Relaxed point defects in Y2Si2O7 (P21/c)

Each is one defect in a periodic cell, named by the atoms that it adds and removes. Nearby atoms may have rearranged, and its site needn't be the most stable one. Unless it was free, the lattice is the bulk crystal's, which may come from another functional.

One interstitial H atom (HO112Si32Y32, charge +1), loosely relaxed in r2SCAN:
177
Lattice="-8.2255 0 -11.117 9.4017 -10.8518 -0.0086 -9.4017 -10.8518 0.0086" pbc="T T T"
O -8.23 -10.869 -11.1
O 1.168 -10.862 -11.117
O -11.168 -12.816 -10.89
O -6.488 -12.846 -10.872
O -1.781 -12.834 -10.894
O -6.471 -1.979 -10.891
Y -6.443 -17.943 -10.609
Y -11.156 -7.057 -10.607
Y -6.464 -7.054 -10.623
Y -1.75 -7.067 -10.605
O -11.619 -15.722 -10.358
O -11.65 -4.861 -10.371
O -6.92 -4.867 -10.367
O -6.857 -15.723 -10.329
Si -13.667 -9.639 -10.312
Si -8.968 -9.64 -10.318
Si -4.264 -9.625 -10.348
Si 0.425 -9.645 -10.322
O -8.97 -14.13 -9.775
O -7.822 -19.518 -9.717
O -13.61 -14.078 -9.716
O -4.264 -14.087 -9.697
O -12.52 -8.654 -9.717
O -7.816 -8.658 -9.728
O -3.118 -8.655 -9.736
O -8.928 -3.235 -9.731
Si -7.856 -15.143 -9.213
Si -12.463 -15.06 -9.118
Si -3.086 -15.065 -9.129
O -14.517 -10.3 -9.076
O -9.816 -10.299 -9.075
O -5.119 -10.28 -9.106
O -0.434 -10.302 -9.089
Si -7.776 -4.212 -9.13
Y -10.315 -12.474 -8.884
Y -0.885 -12.492 -8.857
Y -5.548 -12.425 -8.877
Y -5.589 -1.639 -8.848
O -5.571 -18.265 -8.563
O -10.273 -7.402 -8.56
O -5.562 -7.379 -8.577
O -0.892 -7.44 -8.557
O -8.548 -16.345 -8.393
O -3.836 -16.274 -8.332
O -8.525 -5.423 -8.333
O -3.798 -5.411 -8.31
O -11.438 -14.295 -8.105
O -2.076 -14.304 -8.114
O -6.767 -3.451 -8.111
O -7.032 -14.241 -8.047
Y -6.75 -20.078 -7.819
Y -11.453 -9.206 -7.818
Y -6.733 -9.17 -7.833
Y -2.075 -9.238 -7.83
H -7.92 -13.766 -7.596
O -11.888 -11.416 -7.592
O -2.55 -11.433 -7.612
O 2.188 -11.415 -7.595
Si -4.567 -17.502 -7.544
O -7.151 -11.371 -7.545
Si 0.119 -6.684 -7.547
Si -9.269 -6.638 -7.538
Si -4.56 -6.631 -7.54
O -9.004 -13.126 -7.032
O -4.547 -13.064 -6.962
O 0.179 -13.048 -6.957
O -4.5 -2.195 -6.955
O -3.414 -18.469 -6.938
O -8.115 -7.615 -6.94
O -3.422 -7.628 -6.947
O 1.285 -7.633 -6.945
Si -12.754 -12.064 -6.354
Si -3.386 -12.081 -6.361
Si 1.332 -12.07 -6.359
O -5.432 -16.834 -6.318
O -0.721 -16.838 -6.307
Si -8 -12.014 -6.307
O -5.42 -5.985 -6.303
O -0.713 -5.988 -6.319
Y -1.174 -14.648 -6.079
Y -5.88 -3.791 -6.071
Y -1.202 -3.818 -6.056
Y -5.809 -14.665 -5.993
O -5.858 -19.726 -5.782
O -10.569 -8.879 -5.775
O -5.868 -8.875 -5.781
O -1.168 -8.88 -5.795
O -8.89 -10.904 -5.554
O -4.132 -10.866 -5.568
O 0.584 -10.858 -5.562
O -13.492 -10.847 -5.558
O -2.317 -1.97 -5.36
O -7.013 -12.81 -5.309
O -2.38 -12.844 -5.343
O 2.34 -12.833 -5.339
Y -2.342 -17.918 -5.04
Y -7.047 -7.06 -5.037
Y -2.354 -7.079 -5.046
Y 2.351 -7.071 -5.049
O -7.486 -15.71 -4.806
O -2.834 -15.723 -4.83
Si -4.863 -9.646 -4.765
Si -0.159 -9.639 -4.773
Si 4.552 -9.64 -4.772
O -7.505 -4.867 -4.803
O -2.8 -4.871 -4.813
Si -9.578 -9.642 -4.748
O -3.704 -19.511 -4.159
O -9.494 -14.076 -4.193
O -0.111 -14.087 -4.178
O -8.397 -8.692 -4.175
O -3.705 -8.675 -4.168
O 0.99 -8.659 -4.174
O -4.799 -3.226 -4.177
O -4.812 -14.087 -4.145
Si -8.354 -15.06 -3.571
Si -3.654 -15.077 -3.571
Si 1.041 -15.064 -3.577
Si -3.659 -4.213 -3.575
O -10.42 -10.293 -3.508
O -5.717 -10.297 -3.526
O -1.011 -10.292 -3.533
O 3.692 -10.301 -3.542
Y -1.462 -12.48 -3.307
Y 3.227 -12.487 -3.302
Y -1.468 -1.633 -3.288
Y -6.167 -12.476 -3.246
O -1.457 -18.252 -2.997
O -6.158 -7.407 -3.003
O -1.463 -7.402 -3.011
O 3.246 -7.404 -3.011
O -4.396 -16.284 -2.769
O 0.295 -16.278 -2.78
O -4.408 -5.425 -2.782
O 0.29 -5.425 -2.803
O -2.644 -14.298 -2.579
O 2.047 -14.301 -2.554
O -2.645 -3.45 -2.562
O -7.354 -14.3 -2.544
Y -2.641 -20.069 -2.258
Y -7.34 -9.218 -2.264
Y -2.637 -9.215 -2.265
Y 2.059 -9.221 -2.278
Si -0.445 -17.492 -1.981
O -7.804 -11.409 -2.016
O -3.101 -11.412 -2.037
O 1.604 -11.417 -2.018
O 6.304 -11.413 -2.038
Si -5.152 -6.641 -1.985
Si -0.454 -6.636 -1.996
Si 4.249 -6.645 -1.985
O 0.705 -18.474 -1.388
O -5.093 -13.055 -1.377
O -0.412 -13.053 -1.394
O 4.299 -13.05 -1.398
O -4.001 -7.619 -1.385
O 0.697 -7.617 -1.4
O 5.402 -7.619 -1.384
O -0.403 -2.199 -1.397
O 3.391 -16.837 -0.759
Si -8.66 -12.07 -0.781
Si -3.952 -12.057 -0.796
Si 0.74 -12.077 -0.792
Si 5.45 -12.067 -0.804
O -1.305 -5.98 -0.756
O 3.394 -5.981 -0.755
O -1.285 -16.83 -0.735
Y -1.815 -14.651 -0.559
Y -6.468 -14.647 -0.496
Y 2.961 -14.644 -0.531
Y -1.772 -3.793 -0.512
O -1.751 -19.728 -0.219
O -6.451 -8.884 -0.219
O -1.753 -8.882 -0.219
O 2.951 -8.867 -0.244
O 4.694 -10.858 -0.009
O -4.693 -10.846 0.001

One interstitial H atom (HO112Si32Y32, charge -1), relaxed in r2SCAN:
177
Lattice="-8.2255 0 -11.117 9.4017 -10.8518 -0.0086 -9.4017 -10.8518 0.0086" pbc="T T T"
O -12.946 -10.856 -11.108
O -8.212 -10.866 -11.106
O -1.755 -12.857 -10.921
O -11.173 -12.823 -10.885
O -6.455 -12.835 -10.905
O -6.472 -1.966 -10.903
Y -1.79 -7.077 -10.661
Y -6.496 -17.889 -10.593
Y -11.16 -7.074 -10.583
Y -6.427 -7.07 -10.588
O -6.874 -15.655 -10.478
Si 0.42 -9.643 -10.352
O -11.632 -4.879 -10.375
O -6.887 -4.88 -10.354
O -11.617 -15.726 -10.344
Si -4.261 -9.669 -10.32
Si -13.688 -9.639 -10.306
Si -8.956 -9.644 -10.311
O -7.824 -19.529 -9.74
O -13.633 -14.085 -9.739
O -8.922 -14.097 -9.735
O -4.219 -14.085 -9.745
O -12.527 -8.677 -9.702
O -7.798 -8.668 -9.716
O -3.115 -8.683 -9.737
O -8.908 -3.259 -9.745
Si -7.738 -15.08 -9.214
Si -3.084 -15.082 -9.145
Si -12.478 -15.05 -9.12
O -14.546 -10.301 -9.075
O -9.81 -10.29 -9.068
O -5.108 -10.33 -9.082
O -0.426 -10.333 -9.128
Si -7.76 -4.23 -9.13
Y -10.275 -12.478 -8.853
Y -5.594 -12.516 -8.852
Y -0.887 -12.515 -8.874
Y -5.6 -1.638 -8.858
O -0.843 -7.508 -8.711
O -5.584 -18.263 -8.572
O -8.399 -16.45 -8.627
O -10.265 -7.413 -8.544
O -5.507 -7.424 -8.545
O -3.845 -16.283 -8.341
O -8.499 -5.444 -8.329
O -3.824 -5.391 -8.305
O -6.781 -14.355 -8.121
O -2.073 -14.324 -8.126
O -11.49 -14.239 -8.121
O -6.76 -3.454 -8.113
Y -6.775 -20.058 -7.818
Y -11.46 -9.213 -7.81
Y -6.713 -9.222 -7.819
Y -2.038 -9.232 -7.839
Si -9.269 -17.501 -7.73
O -11.91 -11.398 -7.593
O -7.208 -11.415 -7.592
O -2.51 -11.435 -7.604
O 2.159 -11.414 -7.581
Si -4.607 -17.487 -7.531
Si -9.251 -6.653 -7.53
Si -4.501 -6.654 -7.512
O 0.21 -13.143 -7.01
O -9.214 -13.04 -6.951
O 1.224 -7.611 -7.01
O -4.517 -2.183 -6.966
O -3.44 -18.461 -6.942
O -4.531 -13.056 -6.944
O -8.098 -7.634 -6.937
O -3.319 -7.596 -6.929
O -0.828 -5.833 -6.722
Si -8.066 -12.058 -6.352
Si -3.368 -12.079 -6.362
Si 1.327 -12.149 -6.374
Si -12.778 -12.043 -6.361
O -5.487 -16.835 -6.317
O -0.71 -16.847 -6.308
O -5.397 -6.007 -6.299
Y -1.187 -14.66 -6.086
Y -10.6 -14.619 -6.076
Y -5.838 -3.825 -6.087
Y -5.914 -14.666 -6.04
O -5.924 -19.725 -5.778
O -1.089 -8.969 -5.817
O -10.561 -8.862 -5.775
O -5.82 -8.871 -5.785
O -4.133 -21.668 -5.605
O -4.089 -10.853 -5.56
O -8.812 -10.835 -5.573
O 0.487 -11.056 -5.513
O 2.363 -12.885 -5.365
O -7.061 -12.81 -5.325
O -2.361 -12.847 -5.344
O -2.377 -1.945 -5.337
Y -2.365 -17.912 -5.053
Y -7.007 -7.067 -5.045
Y 2.127 -7.06 -5.026
Y -2.016 -7.04 -5.043
O -2.819 -15.726 -4.817
Si -0.149 -9.764 -4.759
Si -9.551 -9.628 -4.76
Si -4.789 -9.606 -4.761
Si 4.514 -9.616 -4.791
O -7.493 -4.884 -4.823
O -2.763 -4.9 -4.786
O -7.487 -15.687 -4.696
H 0.068 -6.637 -4.638
O -3.722 -19.5 -4.187
O -9.526 -14.079 -4.169
O -4.806 -14.075 -4.172
O -0.107 -14.1 -4.194
O 1.074 -8.905 -4.161
O -8.393 -8.66 -4.159
O -3.622 -8.634 -4.194
O -4.784 -3.257 -4.189
Si -3.667 -15.068 -3.579
Si 1.05 -15.076 -3.601
Si -3.637 -4.234 -3.57
O -10.411 -10.293 -3.534
O -5.653 -10.255 -3.517
O -1.059 -10.321 -3.519
O 3.724 -10.311 -3.53
Si 1.015 -4.175 -3.506
Y -6.144 -12.458 -3.293
Y -1.476 -12.501 -3.299
Y 3.237 -12.5 -3.328
Y -1.472 -1.636 -3.297
O -1.458 -18.26 -3.022
O -6.142 -7.392 -3.002
O 3.208 -7.397 -3.029
O -1.491 -7.36 -2.865
O -4.416 -16.279 -2.785
O 0.3 -16.288 -2.806
O -4.405 -5.4 -2.726
O -2.654 -14.315 -2.556
O 2.057 -14.308 -2.585
O -2.641 -3.451 -2.553
O -7.354 -14.214 -2.533
O 0.244 -5.224 -2.499
Y -2.651 -20.073 -2.294
Y -7.316 -9.199 -2.256
Y -2.645 -9.201 -2.267
Y 2.096 -9.236 -2.257
Si -0.452 -17.493 -2.003
O -7.776 -11.385 -2.034
O -3.104 -11.414 -2.022
O 1.608 -11.427 -2.04
O 6.322 -11.408 -2.04
Si -5.145 -6.638 -1.966
Si 4.226 -6.646 -2.02
Si -0.435 -6.6 -1.903
O 0.697 -18.466 -1.393
O -0.404 -13.052 -1.395
O -5.098 -13.049 -1.389
O 4.317 -13.038 -1.436
O -4.014 -7.63 -1.359
O 0.75 -7.591 -1.395
O 5.372 -7.644 -1.435
O -0.391 -2.181 -1.41
O -1.319 -16.832 -0.777
Si -8.642 -12.052 -0.81
Si -3.958 -12.062 -0.787
Si 0.755 -12.077 -0.801
Si 5.467 -12.077 -0.814
O 3.406 -5.986 -0.76
O 3.388 -16.849 -0.744
Y 2.983 -14.645 -0.56
O -1.275 -6.023 -0.61
Y -6.477 -14.64 -0.52
Y -1.777 -14.646 -0.51
Y -1.72 -3.822 -0.539
O -1.762 -19.739 -0.256
O -6.466 -8.863 -0.202
O -1.745 -8.892 -0.209
O 2.954 -8.896 -0.206
O 4.711 -10.878 -0.007
O -9.396 -10.839 -0.027

One interstitial H atom (HO112Si32Y32, atomic moments summing to 0.6 μB), relaxed in r2SCAN:
177
Lattice="-8.2255 0 -11.117 9.4017 -10.8518 -0.0086 -9.4017 -10.8518 0.0086" pbc="T T T"
O -12.927 -10.855 -11.109
O -11.171 -12.829 -10.891
O -6.472 -12.831 -10.895
O -1.769 -12.835 -10.903
O -6.472 -1.977 -10.896
Y -6.461 -17.909 -10.6
Y -11.17 -7.066 -10.59
Y -6.453 -7.064 -10.6
Y -1.762 -7.066 -10.617
O -11.617 -15.724 -10.363
O -6.902 -15.702 -10.396
O -11.625 -4.869 -10.366
O -6.916 -4.871 -10.366
Si -13.675 -9.642 -10.313
Si -8.969 -9.64 -10.318
Si -4.268 -9.644 -10.319
Si 0.431 -9.641 -10.329
O -7.821 -19.513 -9.72
O -13.625 -14.088 -9.729
O -8.926 -14.095 -9.73
O -4.226 -14.084 -9.735
O -12.525 -8.667 -9.709
O -7.816 -8.662 -9.721
O -3.117 -8.666 -9.721
O -8.923 -3.239 -9.734
Si -7.762 -15.07 -9.154
Si -12.473 -15.064 -9.13
Si -3.076 -15.065 -9.138
O -14.53 -10.3 -9.078
O -9.821 -10.297 -9.082
O -5.122 -10.302 -9.084
O -0.423 -10.303 -9.095
Si -7.773 -4.216 -9.132
Y -10.283 -12.487 -8.853
Y -5.591 -12.494 -8.852
Y -0.888 -12.496 -8.862
Y -5.587 -1.64 -8.854
O -5.573 -18.256 -8.56
O -10.271 -7.408 -8.554
O -5.565 -7.405 -8.56
O -0.862 -7.433 -8.598
O -8.481 -16.33 -8.406
O -3.822 -16.278 -8.341
O -8.518 -5.431 -8.335
O -3.813 -5.426 -8.337
O -11.469 -14.292 -8.114
O -6.772 -14.316 -8.112
O -2.071 -14.304 -8.116
O -6.767 -3.453 -8.112
Y -6.753 -20.074 -7.825
Y -11.451 -9.22 -7.815
Y -6.748 -9.22 -7.823
Y -2.047 -9.224 -7.827
O -11.911 -11.411 -7.584
O -7.213 -11.412 -7.586
O -2.514 -11.415 -7.592
O 2.184 -11.415 -7.598
Si 0.145 -6.653 -7.597
Si -4.566 -17.491 -7.542
Si -9.263 -6.644 -7.537
Si -4.558 -6.641 -7.541
O 0.184 -13.062 -6.968
O -9.218 -13.043 -6.951
O -4.523 -13.049 -6.95
O -4.516 -2.195 -6.955
O -3.414 -18.468 -6.943
O -8.111 -7.622 -6.94
O -3.407 -7.622 -6.945
O 1.276 -7.62 -6.947
Si -12.77 -12.064 -6.35
Si -3.37 -12.07 -6.355
Si 1.329 -12.079 -6.366
O -0.764 -5.947 -6.423
O -5.424 -16.833 -6.308
O -0.716 -16.838 -6.311
Si -8.068 -12.065 -6.35
O -5.411 -5.986 -6.304
Y -10.593 -14.621 -6.069
Y -5.89 -14.643 -6.063
Y -1.183 -14.646 -6.077
Y -5.878 -3.794 -6.072
O -5.862 -19.734 -5.786
O -10.563 -8.876 -5.776
O -5.858 -8.875 -5.783
O -1.152 -8.87 -5.781
O -13.514 -10.851 -5.554
O -8.813 -10.852 -5.554
O -4.11 -10.853 -5.557
O 0.566 -10.877 -5.572
O -7.063 -12.829 -5.33
O -2.364 -12.834 -5.335
O 2.339 -12.835 -5.344
O -2.364 -1.971 -5.333
Y -2.341 -17.915 -5.047
Y -7.042 -7.064 -5.042
Y -2.345 -7.067 -5.047
Y 2.366 -7.072 -5.047
O -7.504 -15.727 -4.761
O -2.808 -15.725 -4.811
Si -0.153 -9.654 -4.767
Si -9.556 -9.638 -4.756
Si -4.852 -9.636 -4.762
Si 4.546 -9.641 -4.771
O -7.506 -4.872 -4.808
O -2.795 -4.874 -4.806
H 0.064 -6.581 -4.724
O -3.707 -19.511 -4.166
O -9.51 -14.079 -4.173
O -4.812 -14.088 -4.174
O -0.112 -14.088 -4.18
O -8.405 -8.66 -4.157
O -3.7 -8.657 -4.165
O 1.024 -8.714 -4.163
O -4.807 -3.24 -4.175
Si -3.662 -15.067 -3.576
Si 1.041 -15.066 -3.582
Si -3.657 -4.217 -3.573
Si -8.367 -15.048 -3.542
O -10.411 -10.294 -3.52
O -5.706 -10.288 -3.524
O -1.019 -10.299 -3.533
O 3.696 -10.298 -3.532
Y -6.165 -12.48 -3.291
Y -1.475 -12.49 -3.296
Y 3.229 -12.491 -3.303
Y -1.475 -1.633 -3.29
O -1.455 -18.256 -3.006
O -6.155 -7.404 -3.003
O -1.462 -7.379 -2.982
O 3.243 -7.408 -3.006
O -4.408 -16.28 -2.778
O 0.296 -16.279 -2.783
O -4.403 -5.429 -2.776
O 0.263 -5.342 -2.673
O -2.655 -14.303 -2.556
O 2.048 -14.302 -2.563
O -2.651 -3.453 -2.554
O -7.348 -14.272 -2.545
Y -2.637 -20.07 -2.267
Y -7.336 -9.213 -2.257
Y -2.632 -9.214 -2.259
Y 2.07 -9.222 -2.259
Si -0.449 -17.492 -1.986
O -7.797 -11.405 -2.025
O -3.1 -11.408 -2.027
O 1.6 -11.414 -2.035
O 6.306 -11.407 -2.036
Si -5.149 -6.644 -1.98
Si -0.457 -6.623 -1.953
Si 4.248 -6.641 -1.989
O 0.701 -18.468 -1.384
O -5.102 -13.045 -1.393
O -0.406 -13.047 -1.396
O 4.3 -13.041 -1.408
O -4.001 -7.625 -1.381
O 0.708 -7.605 -1.39
O 5.399 -7.622 -1.394
O -0.401 -2.191 -1.399
O -1.306 -16.836 -0.751
O 3.399 -16.839 -0.752
Si -8.653 -12.064 -0.791
Si -3.954 -12.066 -0.792
Si 0.747 -12.07 -0.798
Si 5.451 -12.067 -0.803
O 3.395 -5.982 -0.754
O -1.315 -6.004 -0.702
Y -6.467 -14.64 -0.509
Y -1.77 -14.644 -0.514
Y 2.947 -14.641 -0.527
Y -1.758 -3.799 -0.517
O -1.752 -19.73 -0.225
O -6.455 -8.875 -0.214
O -1.752 -8.879 -0.22
O 2.952 -8.877 -0.219
O -9.4 -10.852 0.007
O 0.002 -10.855 0
O 4.702 -10.855 -0.004

One interstitial Cl atom (ClO56Si16Y16, charge -1), loosely relaxed in r2SCAN:
89
Lattice="-8.8136 0 -5.5542 0 -10.8518 0 -1.1763 0 11.1256" pbc="T T T"
O -7.508 -4.902 -4.716
O -8.335 -8.62 -4.189
O -5.683 -10.275 -3.541
Si -8.377 -4.154 -3.548
Y -6.201 -1.601 -3.289
O -6.115 -7.206 -2.957
O -7.403 -3.36 -2.53
Y -7.231 -9.107 -2.267
O -7.717 -0.413 -2
O -4.902 -4.834 -1.934
Si -5.21 -6.491 -1.803
O -8.666 -7.592 -1.435
O -3.976 -7.46 -1.367
O -5.156 -2.101 -1.391
O -1.258 -5.986 -0.751
Si -3.965 -1.168 -0.836
Si -8.592 -1.121 -0.821
Y -1.73 -3.793 -0.562
O -6.147 -6.174 -0.486
Y -6.43 -3.858 -0.523
O -6.483 -8.906 -0.186
O -1.719 -8.825 -0.217
O -4.614 -10.773 -0.008
O -2.934 -1.955 0.139
O -7.648 -1.969 0.186
Y -2.931 -7.012 0.541
Y -7.776 -7.067 0.582
O -8.134 -4.828 0.736
O -3.33 -4.827 0.659
Si -5.43 -9.615 0.817
Si -0.693 -9.587 0.786
O -0.671 -3.186 1.316
O -4.276 -8.634 1.411
O -5.377 -3.228 1.37
O -9.023 -8.727 1.455
Si -4.198 -4.215 1.905
O -6.256 -10.326 2.042
O -1.556 -10.217 2.029
Si -8.963 -4.208 1.997
Y -2.07 -1.555 2.147
Y -6.772 -1.65 2.236
O -6.723 -7.496 2.494
O -4.954 -5.55 2.508
O -2.037 -7.302 2.599
O -9.673 -5.458 2.771
O -3.149 -3.414 2.856
O -0.407 -5.219 2.957
O -7.966 -3.436 3.019
Y -7.887 -9.238 3.308
Y -3.196 -9.159 3.317
O -3.688 -0.504 3.442
Si -5.732 -6.644 3.463
O -8.372 -0.553 3.522
Si -1.026 -6.589 3.644
O -0.901 -2.038 3.995
O -5.686 -2.138 4.134
O -9.236 -7.632 4.207
O -4.607 -7.589 4.171
O -6.733 -5.966 4.581
Si -9.247 -1.207 4.74
Si -4.479 -1.207 4.695
Y -1.969 -3.723 4.833
O -1.776 -6.01 4.977
Cl -4.341 -4.615 5.123
Y -6.996 -3.778 5.067
O -6.967 -8.894 5.333
O -2.345 -8.885 5.357
O -9.978 -10.839 5.566
O -3.384 -1.949 5.633
O -5.222 -0.046 5.582
O -0.602 -0.019 5.596
O -8.242 -1.975 5.765
Y -8.102 -7.038 6.053
Y -3.572 -7.013 6.139
Si -5.971 -9.671 6.35
Si -1.372 -9.67 6.388
O -1.319 -3.257 6.933
O -4.829 -8.712 6.962
O -6.045 -3.286 7.053
O -4.842 -5.811 7.43
O -2.238 -10.338 7.602
Y -2.743 -1.674 7.753
Si -5.132 -4.316 7.935
O -2.547 -7.482 8.136
O -3.849 -3.511 8.533
Y -3.821 -9.181 8.877
O -4.308 -0.537 9.031
Si -1.586 -6.674 9.154
O -1.596 -2.153 9.669

One interstitial Cl atom (ClO56Si16Y16, charge +1), loosely relaxed in r2SCAN:
89
Lattice="-8.8136 0 -5.5542 0 -10.8518 0 -1.1763 0 11.1256" pbc="T T T"
O -8.81 -0.058 -5.459
O -8.423 -8.667 -4.091
Si -8.274 -4.284 -3.731
O -5.799 -10.442 -3.598
O -8.776 -5.815 -3.301
Y -6.236 -1.733 -3.275
O -6.137 -7.467 -3.013
O -7.39 -3.604 -2.56
Y -7.257 -9.308 -2.255
Si -5.108 -6.695 -2.029
O -7.806 -0.601 -2.015
O -8.63 -7.704 -1.397
O -3.975 -7.664 -1.377
O -5.12 -2.216 -1.377
O -5.936 -5.941 -0.834
Si -8.688 -1.181 -0.766
Si -3.97 -1.244 -0.769
O -1.352 -6.018 -0.73
Y -6.5 -3.776 -0.47
Y -1.778 -3.832 -0.514
O -6.394 -8.889 -0.212
O -1.731 -8.905 -0.184
O -4.703 -0.049 0.064
O -2.946 -2.023 0.222
O -7.694 -1.95 0.261
Y -7.533 -7.09 0.527
Y -2.961 -7.086 0.52
Si -5.421 -9.658 0.841
O -3.418 -4.898 0.786
Si -0.738 -9.667 0.852
O -7.993 -4.87 0.873
O -8.982 -8.651 1.396
O -4.276 -8.679 1.444
O -0.723 -3.365 1.416
O -5.393 -3.196 1.387
Si -4.262 -4.188 1.997
O -6.311 -10.269 2.07
O -1.599 -10.301 2.086
Si -8.913 -4.173 2.05
Y -2.033 -1.64 2.238
Y -6.756 -1.596 2.282
O -6.743 -7.386 2.59
O -2.03 -7.443 2.56
O -5.058 -5.35 2.836
O -9.663 -5.33 2.94
O -7.918 -3.373 3.04
O -3.242 -3.429 3.008
Y -7.95 -9.209 3.321
Si -0.76 -6.787 3.256
Y -3.202 -9.234 3.379
O -3.645 -0.568 3.511
Si -5.732 -6.625 3.597
O -8.4 -0.538 3.58
O -9.325 -7.617 4.192
O -4.545 -7.582 4.163
O -5.653 -2.165 4.163
O -1.021 -2.155 4.178
O -1.354 -5.593 4.363
Si -4.535 -1.154 4.747
Si -9.23 -1.236 4.808
O -6.502 -6.048 4.923
Y -6.937 -3.803 5
Y -2.432 -3.613 5.072
O -5.306 -10.752 5.431
O -7.084 -8.836 5.387
O -0.63 -10.785 5.518
O -2.485 -8.866 5.466
O -8.209 -2.018 5.792
O -3.564 -1.866 5.843
Cl -1.534 -6.258 5.93
Y -8.298 -7.019 6.12
O -8.594 -4.768 6.102
O -4.039 -4.792 6.17
Y -4.067 -7.08 6.251
Si -6.122 -9.702 6.361
Si -1.368 -9.604 6.388
O -6.028 -3.285 7.006
O -1.266 -3.23 6.96
O -4.995 -8.802 7.115
Si -4.83 -4.242 7.501
O -2.132 -10.302 7.67
Y -2.64 -1.635 7.892
O -2.621 -7.304 8.054
O -5.432 -5.658 8.117
O -3.831 -3.522 8.55
Y -3.736 -9.264 8.915
O -4.285 -0.567 9.13
Si -1.633 -6.6 9.159
O -1.588 -2.203 9.769

One interstitial Cl atom (ClO56Si16Y16, charge +3), loosely relaxed in r2SCAN:
89
Lattice="-8.8136 0 -5.5542 0 -10.8518 0 -1.1763 0 11.1256" pbc="T T T"
O -7.547 -4.898 -4.754
O -8.385 -8.658 -4.142
Si -8.407 -4.22 -3.569
O -5.671 -10.288 -3.487
Y -6.26 -1.566 -3.299
O -6.13 -7.335 -2.989
O -4.56 -5.217 -2.535
O -7.523 -3.454 -2.426
Y -7.284 -9.153 -2.248
O -7.761 -0.464 -2.016
Si -5.178 -6.617 -1.901
O -5.097 -2.173 -1.464
O -8.688 -7.622 -1.359
O -3.981 -7.57 -1.396
Si -3.953 -1.193 -0.832
Si -8.637 -1.093 -0.816
O -1.315 -5.968 -0.724
O -6.026 -6.033 -0.629
Y -6.237 -3.823 -0.558
Y -1.804 -3.799 -0.49
O -6.465 -8.859 -0.186
O -1.751 -8.84 -0.199
O -4.713 -10.831 -0.054
O -0.07 -0.022 0.045
O -7.77 -2.159 0.075
O -9.218 -10.815 0.177
O -3.008 -1.996 0.22
Y -2.951 -7.064 0.522
Y -7.636 -7.1 0.587
O -8.197 -4.852 0.682
Si -5.45 -9.649 0.803
Si -0.75 -9.604 0.823
O -3.447 -4.835 0.801
O -4.305 -8.671 1.412
O -5.452 -3.204 1.419
O -0.771 -3.249 1.434
O -9.036 -8.604 1.49
O -6.315 -10.337 2.022
Si -9.013 -4.266 2.026
Si -4.319 -4.197 2.011
O -1.621 -10.243 2.064
Y -6.957 -1.627 2.154
Y -2.114 -1.524 2.192
O -6.728 -7.385 2.618
O -2.053 -7.408 2.556
O -9.679 -5.501 2.805
O -5.012 -5.357 2.898
O -0.365 -5.36 2.919
O -8.004 -3.472 2.989
O -3.292 -3.393 3.076
Y -7.916 -9.22 3.329
Y -3.248 -9.183 3.303
O -8.471 -0.556 3.536
O -3.764 -0.541 3.516
Si -1.062 -6.71 3.604
Si -5.74 -6.626 3.651
O -5.891 -2.129 4.069
O -1.097 -1.894 4.119
O -9.292 -7.651 4.242
O -4.557 -7.571 4.233
Si -4.74 -1.179 4.613
O -1.873 -5.992 4.849
Y -0.89 -3.941 4.783
Si -9.305 -1.199 4.79
O -6.594 -5.956 4.878
Y -7.195 -3.795 5.039
Cl -3.779 -3.843 4.956
O -6.967 -8.946 5.342
O -2.285 -8.906 5.33
O -3.73 -2.301 5.558
O -5.198 -0.116 5.72
O -8.318 -1.988 5.812
Y -8.175 -7.099 6.087
Y -3.427 -7.13 6.12
Si -5.98 -9.664 6.406
Si -1.306 -9.628 6.41
O -4.113 -4.86 6.475
O -1.339 -3.312 6.898
O -6.061 -3.173 6.928
O -4.83 -8.677 6.965
O -2.217 -10.333 7.569
Si -4.996 -4.091 7.708
Y -2.6 -1.652 7.862
O -2.64 -7.431 8.172
O -3.874 -3.363 8.592
Y -3.818 -9.235 8.898
O -4.228 -0.574 9.084
Si -1.633 -6.682 9.199
O -1.619 -2.209 9.729
